Relaxed structures: Cu(001) on CuAlO2(01−12) (delafossite structure)

The metal film is strained to fit the substrate, and the learned potential PET-MAD placed it. DFT then relaxed the substrate's upper half and the film's two nearest planes, with the rest of the film rigid.

The substrate's slab alone (16 Al, 16 Cu and 32 O atoms), relaxed in r2SCAN+rVV10:
64
Lattice="-5.6711 0 0 -2.8356 -11.7446 0 0 0 26.6763" pbc="T T F"
O -5.672 -8.606 5.5
O -2.836 -8.606 5.5
O -5.672 -2.733 5.5
O -2.836 -2.733 5.5
Cu -5.671 -10.385 6.016
Cu -2.836 -10.385 6.016
Cu -5.671 -4.512 6.016
Cu -2.836 -4.512 6.016
Al -7.089 -7.642 6.074
Al -4.254 -7.642 6.074
Al -4.254 -1.77 6.074
Al -1.418 -1.77 6.074
O -5.671 -6.341 6.423
O -2.836 -6.341 6.423
O -5.671 -0.469 6.423
O -2.836 -0.469 6.423
O -7.089 -7.901 7.895
O -4.254 -7.901 7.895
O -4.254 -2.028 7.895
O -1.418 -2.028 7.895
Al -5.671 -6.727 8.34
Al -2.836 -6.727 8.34
Al -5.671 -0.855 8.34
Al -2.836 -0.855 8.34
Cu -7.089 -9.691 8.383
Cu -4.253 -9.691 8.383
Cu -4.253 -3.819 8.383
Cu -1.418 -3.819 8.383
O -7.089 -11.474 8.871
O -4.253 -11.474 8.871
O -4.253 -5.601 8.871
O -1.418 -5.601 8.871
O -5.672 -7.202 10.214
O -2.836 -7.202 10.214
O -5.671 -1.329 10.214
O -2.836 -1.329 10.214
Cu -5.671 -8.985 10.691
Cu -2.836 -8.985 10.691
Al -7.089 -6.078 10.732
Al -4.254 -6.078 10.732
Cu -5.671 -3.113 10.691
Cu -2.836 -3.113 10.691
Al -4.254 -0.206 10.732
Al -1.418 -0.206 10.732
O -5.671 -10.775 11.174
O -2.836 -10.775 11.174
O -5.672 -4.903 11.174
O -2.836 -4.903 11.174
O -7.089 -6.459 12.651
O -4.254 -6.459 12.651
O -4.254 -0.587 12.651
O -1.418 -0.587 12.651
Al -5.672 -11.031 12.997
Al -2.836 -11.031 12.997
Al -5.671 -5.159 12.997
Al -2.836 -5.159 12.997
Cu -7.089 -8.288 13.057
Cu -4.254 -8.288 13.057
Cu -4.254 -2.415 13.057
Cu -1.418 -2.415 13.057
O -7.089 -10.067 13.57
O -4.254 -10.067 13.57
O -4.254 -4.194 13.57
O -1.418 -4.194 13.57

The strained film alone (44 Cu atoms), relaxed in r2SCAN+rVV10:
44
Lattice="-5.6711 0 0 -2.8356 -11.7446 0 0 0 26.6763" pbc="T T F"
Cu -5.253 -11.339 15.483
Cu -2.933 -10.271 15.483
Cu -6.284 -9.204 15.483
Cu -3.964 -8.136 15.483
Cu -7.315 -7.068 15.483
Cu -4.995 -6 15.483
Cu -2.675 -4.933 15.483
Cu -6.026 -3.865 15.483
Cu -3.706 -2.797 15.483
Cu -1.386 -1.73 15.483
Cu -4.737 -0.662 15.483
Cu -6.928 -10.805 17.275
Cu -4.608 -9.737 17.275
Cu -2.288 -8.669 17.275
Cu -5.639 -7.601 17.275
Cu -3.319 -6.534 17.275
Cu -6.67 -5.466 17.275
Cu -4.35 -4.398 17.275
Cu -2.03 -3.331 17.275
Cu -5.381 -2.263 17.275
Cu -3.061 -1.195 17.275
Cu -0.741 -0.128 17.275
Cu -5.252 -11.338 19.13
Cu -2.932 -10.27 19.13
Cu -6.283 -9.203 19.13
Cu -3.963 -8.135 19.13
Cu -7.314 -7.067 19.13
Cu -4.994 -5.999 19.13
Cu -2.674 -4.932 19.13
Cu -6.025 -3.864 19.13
Cu -3.705 -2.796 19.13
Cu -1.385 -1.729 19.13
Cu -4.736 -0.661 19.13
Cu -6.927 -10.804 20.911
Cu -4.607 -9.736 20.911
Cu -2.287 -8.669 20.911
Cu -5.638 -7.601 20.911
Cu -3.318 -6.533 20.911
Cu -6.669 -5.466 20.911
Cu -4.349 -4.398 20.911
Cu -2.029 -3.33 20.911
Cu -5.381 -2.263 20.911
Cu -3.061 -1.195 20.911
Cu -0.741 -0.127 20.911
